Relaxed surfaces of AsSc3Te2 (R-3m)

Miller indices refer to the conventional cell with roughly a = 4.0 Å, c = 30.3 Å. A slab's termination, or an adsorbate's site, needn't be the most stable one. Unless it was free, the lattice is the bulk crystal's, which may come from another functional.

A (01-12) slab with N added as an adsorbate (As6NSc18Te12), relaxed in RPBE with the first 24 atoms held:
37
Lattice="8.137 0 0 0 10.5555 0 0 0 24.8631" pbc="T T F"
Te 0 2.107 6.122
Te 4.069 2.107 6.122
Sc 2.034 0.109 7.235
Sc 6.103 0.109 7.235
As 0 8.941 7.714
As 4.069 8.941 7.714
Sc 2.034 3.395 7.808
Sc 6.103 3.395 7.808
Sc 2.034 7.41 8.673
Sc 6.103 7.41 8.673
Te 0 5.179 9.09
Te 4.069 5.179 9.09
Te 2.034 1.36 9.813
Te 6.103 1.36 9.813
Sc 0 9.827 10.44
Sc 4.069 9.827 10.44
Sc 0 2.926 11.182
Sc 4.069 2.926 11.182
As 2.034 8.203 11.182
As 6.103 8.203 11.182
Sc 0 6.58 11.923
Sc 4.069 6.58 11.923
Te 2.034 4.491 12.55
Te 6.103 4.491 12.55
Te 0.062 0.712 13.195
Te 4.007 0.712 13.195
Sc 2.034 8.977 13.704
Sc 6.103 9.254 14.344
Sc 2.034 2.439 14.563
As 0.027 7.373 14.641
As 4.041 7.373 14.641
Sc 6.103 1.74 15.224
Sc 6.103 5.628 15.152
Sc 2.034 5.688 15.196
N 6.103 10.521 15.749
Te 0.037 3.733 16.303
Te 4.032 3.733 16.303
